Relaxed structures from a DFT study of a regular O atom near the interface of amorphous HfO2 on amorphous In2O3

They can include metastable forms and reference structures, such as a clean host or a free molecule. Learned potentials proposed many of the starting structures, and made any amorphous part.

A reaction's end (HHf40In52O158, charge +1), relaxed in r2SCAN:
251
Lattice="11 0 0 0 11 0 0 0 26.2338" pbc="T T T"
O 7.819 3.672 0.004
O 9.554 7.142 0.247
Hf 7.72 8.129 0.202
Hf 5.723 5.415 0.348
O 5.838 9.425 0.304
O 0.024 4.588 0.429
In 1.875 5.674 0.481
O 4 6.371 0.495
In 9.852 0.251 0.64
O 1.079 0.863 0.573
O 7.751 0.891 0.751
O 2.744 3.677 1.012
O 2.754 9.695 1.091
In 4.213 8.257 1.297
In 5.754 0.33 1.41
In 0.78 2.935 1.459
O 3.809 1.268 1.6
O 6.675 7.041 1.612
O 8.704 9.338 1.637
In 10.776 8.286 1.818
O 9.937 1.986 1.926
O 1.595 7.222 2.021
In 7.967 2.856 2.075
O 5.628 4.569 2.147
In 2.138 0.166 2.439
O 6.141 2.004 2.657
In 4.215 3.063 2.699
O 1.037 4.747 2.949
O 0.208 10.181 3.024
O 8.296 4.669 3.199
O 1.409 1.955 3.33
O 4.333 7.49 3.301
In 7.569 9.209 3.318
O 5.707 10.191 3.273
In 6.507 5.951 3.46
In 10.217 5.368 3.704
In 2.436 6.384 3.726
O 10.158 7.519 3.778
In 10.346 1.388 3.958
O 8.305 1.92 4.109
O 3.513 4.508 4.203
O 7.189 7.603 4.472
O 2.707 10.487 4.456
In 6.411 0.924 4.573
O 4.382 2.014 4.616
In 1.579 3.603 4.731
O 10.442 3.394 4.81
In 4.304 9.019 4.788
In 0.791 9.394 4.892
O 8.017 10.364 4.979
O 2.312 7.96 5.209
In 8.309 3.62 5.428
O 6.432 5.048 5.424
O 1.239 5.576 5.599
In 8.937 7.569 5.637
O 10.845 0.422 5.747
O 9.255 5.544 5.73
In 4.846 3.718 5.809
In 3.265 0.872 6.01
O 5.182 10.711 6.133
O 6.714 2.419 6.184
O 1.826 2.454 6.469
O 10.448 8.827 6.485
O 4.664 7.92 6.595
In 9.101 10.53 6.7
In 2.658 6.675 6.958
In 10.732 5.046 7.117
H 1.272 10.717 7.14
O 4.204 5.177 7.249
In 6.029 6.339 7.154
O 7.607 7.886 7.219
O 4.237 2.315 7.407
O 9.561 3.167 7.419
O 2.18 10.648 7.47
In 0.178 1.776 7.569
In 6.029 1.341 7.814
In 5.762 9.322 7.857
O 1.582 4.927 8.134
O 7.472 10.782 8.086
O 10.29 0.034 8.399
In 2.98 3.511 8.528
O 10.171 6.599 8.454
O 7.284 5.156 8.613
O 1.794 7.581 8.595
In 0.218 8.888 8.656
O 4.688 10.926 8.945
In 8.223 7.141 9.143
O 5.921 7.63 9.108
O 1.503 2.037 9.322
In 8.651 3.491 9.355
In 2.626 0.208 9.595
O 6.6 2.38 9.554
O 9.44 8.867 9.747
In 0.85 5.94 9.809
O 10.505 4.253 9.859
In 8.64 10.819 10.014
O 4.004 4.11 10.203
In 5.991 4.465 10.167
O 1.316 9.828 10.351
O 9.299 1.793 10.6
In 5.571 0.798 10.781
O 6.633 9.982 10.836
In 0.336 2.817 11.098
O 7.869 7.279 11.229
In 5.621 7.974 11.165
O 3.592 1.006 11.294
O 7.81 4.253 11.277
O 3.511 7.386 11.265
O 0.391 7.131 11.445
O 1.639 4.733 11.53
O 5.697 5.862 11.728
In 9.626 8.254 11.869
In 1.937 8.565 11.899
In 3.631 5.388 11.995
O 8.972 10.289 12.089
In 8.252 2.581 12.419
O 6.663 1.227 12.457
O 1.035 1.67 12.766
O 10.195 3.671 12.823
In 7.628 5.824 12.772
In 3.095 2.153 12.96
In 0.189 5.503 12.99
O 4.41 3.685 13.13
O 5.792 8.65 13.18
In 7.074 10.28 13.164
O 0.173 9.011 13.306
O 9.458 6.763 13.446
O 3.102 9.064 13.551
In 10.205 10.812 13.667
O 9.24 1.608 14.016
O 7.183 3.52 14.153
O 3.961 6.088 14.173
O 1.499 4.064 14.26
O 3.663 1.002 14.582
Hf 0.134 2.664 14.566
O 6.666 6.041 14.599
Hf 4.51 8.106 14.735
O 8.777 9.369 14.655
Hf 5.362 4.332 14.82
O 0.777 6.498 14.76
In 2.23 10.453 14.791
O 6.875 0.363 15.12
O 0.493 0.566 15.149
Hf 10.443 8 15.181
Hf 2.41 5.532 15.537
Hf 7.921 2.237 15.609
O 9.67 3.647 15.633
O 1.182 8.885 15.725
O 6.197 8.464 15.822
O 3.561 3.87 15.927
O 3.847 9.773 16.075
Hf 4.91 0.638 16.193
O 5.883 2.625 16.245
O 9.199 6.543 16.273
O 3.335 7.216 16.34
Hf 7.122 6.849 16.467
Hf 8.046 10.084 16.492
O 9.123 0.836 16.565
O 0.891 2.472 16.586
O 5.671 5.369 16.727
O 10.012 9.36 16.893
Hf 9.386 4.742 17.279
Hf 0.079 0.809 17.41
O 1.723 5.082 17.38
Hf 2.262 8.566 17.38
O 8.027 3.241 17.467
O 6.24 10.747 17.479
O 3.64 1.188 17.618
Hf 2.555 3.149 17.652
O 7.814 8.387 17.767
O 1.486 10.446 17.894
Hf 6.23 3.997 18.013
O 0.649 7.509 18.103
O 7.641 5.623 18.247
O 4.388 3.451 18.558
O 10.596 4.472 18.786
Hf 9.916 8.639 18.814
O 8.475 10.403 18.812
O 10.061 1.593 19.039
O 1.481 1.708 18.952
Hf 6.565 9.698 19.13
O 3.165 9.081 19.189
Hf 2.913 0.184 19.373
Hf 1.198 5.851 19.356
O 5.829 7.861 19.352
O 2.121 3.921 19.644
O 3.135 6.298 19.555
O 9.052 7.208 19.897
O 4.959 10.749 19.909
Hf 0.226 2.957 20.139
O 6.126 4.477 20.085
Hf 7.142 6.414 20.202
O 10.494 9.927 20.245
Hf 8.94 0.613 20.434
Hf 4.086 3.689 20.528
Hf 4.022 7.697 20.485
O 7.205 1.815 20.6
O 0.499 7.443 20.622
O 3.661 1.723 20.792
O 7.186 10.257 21.063
O 0.276 4.927 21.186
O 1.923 10.78 21.209
O 8.424 5.147 21.284
O 9.579 2.501 21.356
Hf 5.623 0.796 21.533
O 5.476 6.671 21.475
Hf 0.849 9.117 21.709
Hf 7.449 3.505 21.842
Hf 9.903 6.541 21.827
O 1.087 2.485 22
O 3.193 4.735 21.988
O 7.8 7.606 21.993
O 2.788 8.101 22.019
O 5.371 2.865 22.156
O 9.335 0.136 22.384
O 10.021 8.534 22.623
O 4.268 10.934 22.734
Hf 2.478 1.083 22.819
Hf 8.06 9.566 22.886
Hf 1.322 4.458 23.016
O 6.454 4.805 23.191
O 0.69 6.486 23.18
Hf 10.237 1.805 23.297
Hf 6.454 6.83 23.348
O 6.799 0.344 23.538
O 8.211 2.805 23.536
Hf 4.443 4.41 23.623
O 6.169 8.858 23.641
O 0.826 0.618 23.843
O 2.997 2.836 23.821
O 1.169 9.062 23.798
O 9.269 6.279 23.888
O 4.534 6.462 23.902
O 10.766 3.672 24.018
Hf 2.627 7.333 23.971
O 2.502 5.238 24.521
Hf 5.04 10.321 24.534
Hf 10.491 7.881 24.659
O 8.607 9.011 24.789
O 3.161 0.447 24.859
O 3.535 8.918 24.93
O 9.37 1.154 25.039
Hf 7.439 1.785 25.112
In 9.431 4.776 25.354
O 6.903 6.572 25.365
O 5.02 3.859 25.499
Hf 1.776 10.127 25.525
O 5.506 1.107 25.612
O 1.297 7.387 25.592
In 3.562 2.245 25.883
O 10.888 9.511 26.224

A reaction's end (HHf40In52O158, charge +1), relaxed in r2SCAN:
251
Lattice="11 0 0 0 11 0 0 0 26.2338" pbc="T T T"
O 9.532 7.107 0.237
Hf 7.678 8.111 0.2
O 5.824 9.393 0.308
O 0.014 4.578 0.423
Hf 5.731 5.371 0.358
In 1.872 5.647 0.462
O 3.995 6.324 0.515
In 9.816 0.223 0.621
O 1.047 0.818 0.581
O 7.713 0.864 0.748
O 2.734 3.638 1.004
O 2.727 9.659 1.114
In 4.199 8.222 1.295
In 5.722 0.289 1.414
In 0.766 2.9 1.418
O 3.769 1.218 1.609
O 6.661 7.001 1.607
In 10.743 8.217 1.74
O 8.676 9.286 1.654
O 9.887 2.001 1.851
O 1.596 7.21 2.036
In 7.9 2.856 2.063
O 5.63 4.516 2.157
In 2.102 0.118 2.474
O 6.091 1.956 2.67
In 4.194 3.002 2.711
O 1.056 4.705 2.921
O 0.126 10.186 3.032
O 8.301 4.676 3.125
O 1.346 1.906 3.31
O 4.367 7.449 3.299
In 7.54 9.194 3.349
O 5.655 10.141 3.281
In 6.524 5.919 3.466
In 10.221 5.307 3.681
In 2.504 6.269 3.668
In 10.268 1.377 3.846
O 10.286 7.495 3.806
O 8.243 1.919 4.079
O 3.511 4.429 4.197
O 7.331 7.534 4.455
O 2.564 10.393 4.522
In 6.317 0.901 4.596
O 4.297 1.927 4.668
O 10.402 3.354 4.735
In 1.548 3.537 4.713
In 0.75 8.982 4.659
In 4.261 8.989 4.797
O 7.917 10.414 4.977
O 2.371 7.806 5.165
O 6.408 5.001 5.427
In 8.294 3.56 5.45
O 1.21 5.505 5.58
O 9.251 5.467 5.674
In 9.005 7.485 5.732
O 10.588 0.642 5.798
In 4.811 3.657 5.827
H 0.358 0.067 5.912
In 3.139 0.784 6.139
O 6.677 2.368 6.212
O 5.049 10.641 6.163
O 10.448 8.946 6.363
O 1.78 2.477 6.475
O 4.646 7.876 6.604
In 8.924 10.455 6.74
In 2.624 6.633 6.969
In 10.744 4.923 7.07
O 4.19 5.147 7.242
In 6.025 6.323 7.165
O 7.609 7.945 7.201
O 9.598 3.113 7.444
O 4.176 2.294 7.463
O 1.799 10.916 7.648
In 0.27 1.692 7.721
In 5.979 1.368 7.897
In 5.665 9.32 7.887
O 7.35 10.757 8.111
O 1.582 4.996 8.158
O 10.085 6.521 8.261
O 10.082 0.098 8.399
O 1.705 7.684 8.507
In 2.994 3.596 8.569
O 7.279 5.168 8.602
In 0.408 9.286 8.564
O 4.673 10.942 9.024
In 8.269 7.185 9.103
O 5.929 7.632 9.105
O 1.511 2.183 9.431
In 8.663 3.503 9.356
In 2.65 0.343 9.636
O 6.6 2.396 9.613
In 0.719 6.09 9.708
O 9.572 8.872 9.677
O 10.454 4.37 9.911
In 8.606 10.809 10.019
O 4.038 4.199 10.209
In 6.024 4.507 10.196
O 1.346 9.963 10.436
O 9.32 1.824 10.623
O 6.661 10.005 10.85
In 5.567 0.814 10.886
In 0.334 2.934 11.121
O 7.916 7.322 11.186
O 3.553 7.443 11.246
In 5.664 8.014 11.17
O 7.83 4.285 11.297
O 3.593 1.135 11.358
O 0.449 7.171 11.438
O 1.649 4.765 11.528
O 5.727 5.916 11.746
In 9.687 8.291 11.81
In 1.986 8.613 11.891
In 3.641 5.44 11.979
O 9.029 10.304 12.063
In 8.268 2.608 12.435
O 6.734 1.201 12.505
O 0.947 1.623 12.754
In 7.663 5.884 12.756
O 10.21 3.719 12.864
In 3.026 2.26 13.047
In 0.217 5.543 12.961
O 4.437 3.725 13.12
O 5.826 8.683 13.193
In 7.187 10.265 13.233
O 0.207 9.067 13.287
In 10.466 0.005 13.361
O 9.492 6.821 13.409
O 3.124 9.107 13.56
O 9.264 1.603 14.019
O 7.194 3.529 14.161
O 1.579 3.979 14.225
O 3.966 6.118 14.162
O 3.645 1.046 14.608
Hf 0.115 2.688 14.613
O 6.701 6.061 14.586
O 0.775 6.48 14.748
Hf 4.522 8.129 14.728
O 8.752 9.35 14.667
Hf 5.386 4.357 14.807
In 2.243 10.468 14.833
O 6.885 0.388 15.146
O 0.496 0.58 15.147
Hf 10.434 8.063 15.134
Hf 2.423 5.545 15.528
Hf 7.926 2.247 15.612
O 9.672 3.683 15.641
O 1.192 8.87 15.717
O 6.184 8.474 15.842
O 3.579 3.892 15.93
O 3.862 9.788 16.084
Hf 4.921 0.656 16.197
O 5.89 2.644 16.251
O 9.222 6.576 16.267
O 3.338 7.219 16.337
Hf 7.14 6.872 16.451
Hf 8.071 10.11 16.482
O 9.124 0.871 16.59
O 0.875 2.485 16.608
O 5.687 5.395 16.71
O 10.042 9.418 16.897
Hf 9.39 4.777 17.285
Hf 0.073 0.794 17.402
O 1.724 5.092 17.371
Hf 2.258 8.556 17.383
O 8.032 3.27 17.466
O 6.246 10.758 17.483
O 3.651 1.206 17.626
Hf 2.559 3.157 17.646
O 7.839 8.406 17.762
O 1.514 10.452 17.867
Hf 6.229 4.018 17.998
O 0.647 7.517 18.122
O 7.643 5.648 18.241
O 4.387 3.477 18.554
O 10.595 4.479 18.792
Hf 9.903 8.646 18.798
O 8.474 10.41 18.824
O 10.065 1.582 19.048
O 1.482 1.702 18.954
Hf 6.566 9.702 19.121
O 3.156 9.075 19.194
O 5.832 7.863 19.349
Hf 2.912 0.185 19.361
Hf 1.199 5.85 19.359
O 2.116 3.918 19.639
O 3.14 6.289 19.562
O 9.058 7.207 19.898
O 4.953 10.744 19.904
Hf 0.224 2.95 20.133
O 6.134 4.477 20.081
Hf 7.143 6.416 20.197
O 10.499 9.914 20.238
Hf 8.933 0.614 20.437
Hf 4.083 3.694 20.523
Hf 4.022 7.697 20.483
O 7.197 1.809 20.603
O 0.512 7.424 20.643
O 3.662 1.724 20.782
O 7.171 10.254 21.068
O 0.272 4.917 21.193
O 1.922 10.774 21.208
O 8.42 5.145 21.282
O 9.57 2.501 21.358
Hf 5.607 0.795 21.522
O 5.472 6.662 21.472
Hf 0.845 9.111 21.703
Hf 7.441 3.503 21.835
Hf 9.9 6.532 21.819
O 1.077 2.477 22
O 3.179 4.723 21.992
O 7.791 7.604 21.991
O 2.792 8.096 22.026
O 5.362 2.864 22.153
O 9.323 0.126 22.384
O 10.015 8.527 22.62
O 4.259 10.934 22.735
Hf 2.457 1.071 22.819
Hf 8.048 9.557 22.883
Hf 1.309 4.443 23.017
O 6.444 4.796 23.19
O 0.678 6.474 23.195
Hf 10.219 1.799 23.295
Hf 6.444 6.818 23.342
O 8.191 2.793 23.534
O 6.787 0.332 23.551
Hf 4.434 4.397 23.622
O 6.154 8.846 23.642
O 0.804 0.61 23.84
O 2.988 2.819 23.823
O 1.163 9.05 23.799
O 9.253 6.266 23.881
O 4.52 6.451 23.896
O 10.751 3.662 24.024
Hf 2.617 7.322 23.968
O 2.491 5.226 24.525
Hf 5.021 10.305 24.525
Hf 10.475 7.862 24.641
O 8.588 8.987 24.788
O 3.135 0.421 24.861
O 3.525 8.895 24.949
O 9.341 1.142 25.035
Hf 7.411 1.766 25.102
In 9.409 4.767 25.355
O 6.885 6.549 25.363
O 5.01 3.833 25.493
Hf 1.762 10.1 25.538
O 5.477 1.081 25.62
O 1.282 7.382 25.604
In 3.556 2.217 25.879
O 7.773 3.674 26.229
O 10.857 9.488 26.21

A reaction's end (HHf40In52O158, charge +1), relaxed in r2SCAN:
251
Lattice="11 0 0 0 11 0 0 0 26.2338" pbc="T T T"
O 10.888 9.502 0.009
Hf 7.726 8.14 0.199
Hf 5.646 5.451 0.335
O 9.536 7.148 0.252
O 5.839 9.458 0.278
O 0.003 4.585 0.429
In 1.838 5.691 0.518
O 3.943 6.415 0.513
In 9.842 0.247 0.621
O 1.074 0.842 0.579
O 7.739 0.891 0.742
O 2.732 3.682 1.005
O 2.78 9.671 1.111
In 5.74 0.343 1.396
In 0.774 2.924 1.444
In 4.293 8.275 1.355
O 3.792 1.27 1.598
O 6.581 7.139 1.636
O 8.689 9.355 1.643
O 9.924 1.985 1.903
In 10.742 8.312 1.87
In 7.948 2.854 2.051
O 5.597 4.598 2.128
O 1.524 7.217 2.06
In 2.133 0.149 2.443
O 6.118 2.016 2.642
In 4.197 3.072 2.693
O 1.022 4.733 2.935
O 0.217 10.17 3.083
O 8.251 4.668 3.168
O 5.67 10.172 3.248
O 1.392 1.941 3.319
O 4.29 7.476 3.347
In 7.533 9.177 3.311
In 6.481 5.957 3.458
In 10.178 5.339 3.65
O 9.997 7.457 3.712
In 2.387 6.407 3.759
In 10.315 1.387 3.926
O 8.279 1.932 4.088
O 3.493 4.506 4.202
O 7.11 7.61 4.512
O 2.728 10.515 4.479
In 6.389 0.929 4.558
O 4.378 2.016 4.618
In 1.564 3.588 4.71
O 10.426 3.391 4.783
In 4.31 9.017 4.806
In 0.827 9.54 5.024
O 7.962 10.376 4.953
O 2.28 8.001 5.257
In 8.296 3.609 5.427
O 6.42 5.047 5.425
O 1.243 5.565 5.589
In 8.92 7.543 5.616
O 10.772 0.44 5.725
O 9.244 5.519 5.717
In 4.833 3.723 5.805
In 3.267 0.878 6.033
O 6.703 2.413 6.185
O 5.167 10.712 6.15
O 1.817 2.421 6.449
O 10.398 8.834 6.468
O 4.637 7.948 6.639
In 9.046 10.516 6.678
In 2.635 6.659 6.959
In 10.726 5.007 7.097
O 4.199 5.184 7.244
In 6.022 6.347 7.154
O 7.607 7.892 7.215
O 4.222 2.322 7.42
O 9.586 3.13 7.412
In 0.192 1.685 7.529
H 2.663 9.702 7.522
O 2.166 10.537 7.502
In 6.019 1.35 7.823
In 5.796 9.323 7.879
O 1.589 4.959 8.131
O 7.457 10.784 8.087
O 10.235 0.031 8.396
O 10.161 6.554 8.424
In 2.974 3.531 8.543
O 1.775 7.66 8.549
O 7.291 5.15 8.6
In 0.24 9.025 8.618
O 4.699 10.931 8.972
In 8.247 7.133 9.131
O 5.938 7.621 9.114
O 1.511 2.025 9.293
In 8.668 3.481 9.342
In 2.655 0.249 9.647
O 6.609 2.381 9.56
O 9.471 8.858 9.735
In 0.815 5.978 9.782
O 10.515 4.253 9.86
In 8.638 10.811 10.016
O 4.021 4.126 10.197
In 6.01 4.473 10.165
O 1.334 9.866 10.371
O 9.308 1.791 10.603
In 5.591 0.812 10.805
O 6.648 9.988 10.831
In 0.341 2.819 11.092
O 7.887 7.279 11.22
In 5.641 7.976 11.167
O 3.617 1.057 11.325
O 7.827 4.257 11.273
O 3.525 7.398 11.251
O 0.412 7.137 11.444
O 1.649 4.739 11.511
O 5.71 5.867 11.729
In 9.645 8.255 11.856
In 1.954 8.573 11.897
In 3.639 5.397 11.984
O 8.99 10.284 12.084
In 8.269 2.587 12.42
O 6.694 1.221 12.472
O 1.028 1.659 12.758
O 10.208 3.676 12.826
In 7.643 5.829 12.768
In 3.078 2.19 12.997
In 0.208 5.503 12.979
O 4.427 3.697 13.127
O 5.807 8.656 13.179
In 7.102 10.275 13.178
O 0.189 9.011 13.304
O 9.475 6.767 13.438
O 3.116 9.068 13.55
In 10.234 10.822 13.646
O 9.253 1.607 14.017
O 7.197 3.522 14.155
O 1.53 4.043 14.244
O 3.967 6.096 14.168
O 3.662 1.011 14.593
Hf 0.139 2.665 14.569
O 6.678 6.045 14.595
Hf 4.522 8.108 14.734
O 8.791 9.379 14.651
Hf 5.378 4.335 14.817
O 0.782 6.483 14.761
In 2.241 10.449 14.797
O 6.885 0.365 15.128
O 0.505 0.567 15.149
Hf 10.452 8.001 15.173
Hf 2.424 5.532 15.536
Hf 7.931 2.236 15.61
O 9.682 3.65 15.635
O 1.192 8.876 15.724
O 6.213 8.467 15.818
O 3.574 3.872 15.925
O 3.86 9.772 16.076
Hf 4.919 0.641 16.197
O 5.893 2.627 16.246
O 9.207 6.544 16.27
O 3.347 7.215 16.341
Hf 7.133 6.85 16.467
Hf 8.057 10.084 16.494
O 9.135 0.836 16.568
O 0.9 2.475 16.585
O 5.683 5.371 16.724
O 10.018 9.349 16.89
Hf 9.394 4.744 17.28
Hf 0.09 0.81 17.409
O 1.737 5.084 17.38
Hf 2.27 8.56 17.384
O 8.036 3.243 17.468
O 6.247 10.746 17.481
O 3.651 1.189 17.623
Hf 2.564 3.15 17.652
O 7.817 8.385 17.771
O 1.497 10.444 17.888
Hf 6.239 3.999 18.013
O 0.658 7.508 18.112
O 7.649 5.624 18.249
O 4.396 3.457 18.556
O 10.605 4.473 18.786
Hf 9.921 8.637 18.816
O 8.482 10.4 18.809
O 1.488 1.706 18.949
O 10.069 1.59 19.037
Hf 6.569 9.694 19.129
O 3.167 9.074 19.196
Hf 2.919 0.18 19.375
Hf 1.206 5.851 19.363
O 5.831 7.857 19.361
O 2.127 3.918 19.644
O 3.144 6.293 19.567
O 9.058 7.206 19.899
O 4.961 10.741 19.911
Hf 0.232 2.955 20.138
O 6.132 4.479 20.086
Hf 7.146 6.415 20.208
O 10.499 9.922 20.247
Hf 8.943 0.612 20.428
Hf 4.088 3.688 20.528
Hf 4.027 7.694 20.499
O 7.205 1.811 20.594
O 0.505 7.44 20.634
O 3.667 1.721 20.785
O 7.19 10.253 21.058
O 0.282 4.926 21.187
O 1.927 10.774 21.21
O 9.58 2.501 21.348
O 8.428 5.146 21.288
Hf 5.624 0.792 21.534
O 5.481 6.668 21.494
Hf 0.851 9.114 21.72
Hf 7.451 3.501 21.835
Hf 9.904 6.541 21.832
O 1.09 2.483 21.998
O 3.196 4.734 21.99
O 7.804 7.605 21.991
O 2.789 8.088 22.034
O 5.372 2.863 22.153
O 9.332 0.134 22.377
O 10.021 8.533 22.631
O 4.263 10.935 22.732
Hf 2.473 1.075 22.824
Hf 8.057 9.566 22.882
Hf 1.321 4.456 23.021
O 6.46 4.795 23.198
O 0.672 6.477 23.199
Hf 10.236 1.8 23.289
Hf 6.475 6.818 23.362
O 6.794 0.337 23.524
O 8.213 2.796 23.524
Hf 4.445 4.404 23.62
O 6.173 8.847 23.644
O 0.818 0.612 23.832
O 2.999 2.829 23.822
O 1.168 9.054 23.809
O 9.24 6.285 23.891
O 4.553 6.448 23.937
O 10.762 3.668 24.015
Hf 2.633 7.324 23.988
O 2.5 5.236 24.522
Hf 5.039 10.316 24.532
Hf 10.488 7.878 24.67
O 8.604 9.022 24.794
O 3.148 0.434 24.867
O 3.539 8.914 24.921
O 9.364 1.142 25.025
Hf 7.436 1.783 25.103
In 9.419 4.767 25.341
O 6.898 6.568 25.395
O 5 3.874 25.509
Hf 1.789 10.094 25.549
O 5.495 1.124 25.594
O 1.297 7.392 25.601
In 3.55 2.242 25.88
O 7.829 3.642 26.215

A reaction's end (HHf40In52O158, charge +1), relaxed in r2SCAN:
251
Lattice="11 0 0 0 11 0 0 0 26.2338" pbc="T T T"
O 9.538 7.153 0.244
Hf 7.704 8.151 0.173
Hf 5.638 5.448 0.341
O 5.86 9.47 0.261
O 0.023 4.57 0.388
In 1.843 5.678 0.493
In 9.872 0.279 0.643
O 1.078 0.85 0.594
O 3.935 6.416 0.555
O 7.764 0.919 0.76
O 2.737 3.666 1.03
O 2.771 9.635 1.109
In 5.786 0.352 1.398
In 4.336 8.289 1.358
In 0.771 2.927 1.454
O 3.811 1.24 1.617
O 8.737 9.378 1.568
O 6.56 7.181 1.655
In 10.758 8.313 1.728
O 9.913 2.023 1.952
In 7.942 2.942 2.06
O 5.622 4.596 2.134
O 1.433 7.158 2.075
In 2.139 0.122 2.449
O 6.131 2.035 2.654
In 4.208 3.054 2.702
O 0.953 4.717 2.93
O 8.273 4.833 3.046
O 0.23 10.132 2.956
O 5.857 10.171 3.219
O 1.389 1.911 3.343
In 7.774 9.188 3.327
O 4.27 7.5 3.375
In 6.455 5.986 3.479
In 10.162 5.427 3.667
In 2.391 6.482 3.771
O 9.859 7.703 3.823
In 10.302 1.523 3.993
O 8.264 2.092 4.126
O 3.509 4.513 4.157
O 3.002 10.372 4.412
In 6.394 0.98 4.562
O 6.929 7.756 4.55
O 4.343 1.952 4.654
In 1.603 3.622 4.673
H 2.57 9.486 4.712
In 4.872 8.964 4.795
O 10.458 3.483 4.903
In 0.242 9.265 4.853
O 7.975 10.471 4.936
O 2.002 8.183 5.159
O 6.384 5.054 5.451
O 1.264 5.66 5.514
In 8.246 3.632 5.569
O 9.199 5.545 5.638
O 10.703 0.361 5.651
In 4.782 3.691 5.813
In 8.706 7.499 5.801
In 3.229 0.766 6.134
O 6.665 2.393 6.239
O 5.21 10.663 6.204
O 1.842 2.489 6.395
O 4.511 7.904 6.611
O 10.131 8.846 6.577
In 8.945 10.624 6.729
In 2.535 6.808 6.918
In 10.721 4.894 6.977
O 4.052 5.174 7.187
In 5.843 6.295 7.312
O 7.383 7.861 7.312
O 9.561 3.081 7.428
In 0.349 1.554 7.509
O 4.188 2.32 7.455
O 1.899 10.898 7.629
In 5.974 1.36 7.9
In 5.649 9.317 7.998
O 1.5 5.002 8.084
O 7.377 10.765 8.135
O 9.996 6.405 8.263
O 10.125 0.123 8.421
In 2.93 3.613 8.515
O 1.614 7.687 8.533
O 7.205 5.127 8.631
In 0.342 9.293 8.601
O 4.657 10.957 9.026
In 8.237 7.108 9.132
O 5.718 7.588 9.16
O 1.472 2.172 9.348
In 8.659 3.46 9.353
In 2.62 0.358 9.637
O 6.59 2.354 9.639
In 0.648 6.044 9.678
O 9.519 8.842 9.688
O 10.404 4.349 9.983
In 8.581 10.79 10.027
O 3.995 4.217 10.152
In 5.993 4.422 10.246
O 1.32 9.967 10.45
O 9.298 1.783 10.643
O 6.62 9.958 10.82
In 5.54 0.775 10.902
In 0.326 2.874 11.089
O 7.868 7.287 11.189
In 5.615 7.971 11.216
O 7.815 4.244 11.308
O 3.509 7.407 11.292
O 3.569 1.14 11.359
O 0.413 7.138 11.413
O 1.628 4.716 11.517
O 5.699 5.867 11.77
In 9.65 8.253 11.812
In 1.946 8.587 11.893
In 3.607 5.399 11.969
O 8.999 10.265 12.073
In 8.261 2.568 12.441
O 6.723 1.156 12.51
O 0.931 1.58 12.734
In 7.647 5.834 12.759
O 10.206 3.671 12.873
In 0.192 5.503 12.929
In 3.003 2.249 13.066
O 4.438 3.696 13.107
O 5.81 8.664 13.213
O 0.179 9.033 13.281
In 7.177 10.234 13.258
In 10.472 10.986 13.327
O 9.472 6.782 13.399
O 3.103 9.084 13.561
O 9.253 1.561 14.023
O 7.188 3.504 14.16
O 1.594 3.919 14.212
O 3.962 6.083 14.172
O 3.642 1.02 14.611
Hf 0.104 2.657 14.606
O 6.702 6.033 14.591
O 0.766 6.436 14.719
Hf 4.497 8.099 14.738
O 8.727 9.292 14.687
Hf 5.376 4.337 14.803
In 2.233 10.445 14.838
O 0.485 0.551 15.135
Hf 10.428 8.029 15.129
O 6.885 0.364 15.154
Hf 2.41 5.513 15.52
Hf 7.923 2.227 15.615
O 9.672 3.656 15.644
O 1.185 8.832 15.714
O 3.578 3.868 15.928
O 6.148 8.435 15.862
O 3.844 9.763 16.096
Hf 4.918 0.636 16.197
O 5.889 2.62 16.254
O 9.23 6.553 16.268
O 3.32 7.187 16.338
Hf 7.139 6.852 16.448
Hf 8.078 10.094 16.49
O 9.124 0.855 16.594
O 0.88 2.456 16.604
O 5.686 5.375 16.711
O 10.05 9.409 16.9
Hf 9.394 4.756 17.287
Hf 0.075 0.772 17.401
O 1.718 5.067 17.368
Hf 2.261 8.54 17.383
O 8.032 3.252 17.468
O 6.244 10.734 17.483
O 3.657 1.19 17.629
Hf 2.56 3.134 17.647
O 7.842 8.387 17.762
O 1.524 10.436 17.861
Hf 6.232 4.002 17.999
O 0.652 7.5 18.129
O 7.647 5.632 18.24
O 4.389 3.464 18.553
O 10.598 4.465 18.798
Hf 9.911 8.631 18.797
O 8.477 10.395 18.824
O 10.073 1.571 19.042
O 1.489 1.684 18.956
Hf 6.569 9.685 19.121
O 3.154 9.049 19.205
Hf 2.918 0.167 19.363
Hf 1.205 5.835 19.362
O 5.839 7.845 19.362
O 2.121 3.903 19.64
O 3.154 6.259 19.571
O 9.075 7.185 19.895
O 4.957 10.732 19.9
Hf 0.234 2.938 20.133
O 6.136 4.473 20.08
Hf 7.154 6.405 20.197
O 10.513 9.901 20.23
Hf 8.94 0.609 20.43
Hf 4.087 3.694 20.521
Hf 4.033 7.67 20.491
O 7.208 1.808 20.597
O 0.529 7.411 20.652
O 3.676 1.72 20.777
O 7.176 10.254 21.061
O 0.285 4.913 21.196
O 1.939 10.767 21.211
O 8.425 5.141 21.295
O 9.584 2.493 21.35
Hf 5.614 0.793 21.511
O 5.49 6.647 21.499
Hf 0.863 9.103 21.7
Hf 7.451 3.494 21.837
Hf 9.91 6.53 21.823
O 1.095 2.473 22
O 3.196 4.729 21.999
O 7.805 7.607 21.978
O 2.808 8.067 22.033
O 5.372 2.866 22.151
O 9.339 0.122 22.375
O 10.03 8.528 22.618
O 4.275 10.94 22.732
Hf 2.48 1.073 22.819
Hf 8.053 9.56 22.87
Hf 1.322 4.448 23.022
O 6.469 4.779 23.22
O 0.662 6.465 23.221
Hf 10.246 1.788 23.286
Hf 6.492 6.803 23.354
O 6.808 0.322 23.545
O 8.219 2.782 23.522
Hf 4.45 4.395 23.622
O 6.175 8.831 23.648
O 0.834 0.601 23.837
O 3.001 2.824 23.833
O 1.187 9.041 23.787
O 9.221 6.286 23.882
O 10.758 3.66 24.003
O 4.566 6.437 23.952
Hf 2.647 7.32 23.983
O 2.502 5.236 24.53
Hf 5.057 10.321 24.525
Hf 10.494 7.88 24.639
O 8.601 9.003 24.776
O 3.165 0.429 24.873
O 3.554 8.909 24.913
O 9.384 1.147 25.036
Hf 7.453 1.778 25.107
In 9.421 4.762 25.323
O 6.896 6.562 25.409
O 4.985 3.877 25.525
Hf 1.805 10.081 25.526
O 5.508 1.131 25.604
O 1.304 7.411 25.61
In 3.553 2.23 25.893
O 7.829 3.651 26.206
O 10.887 9.532 26.164
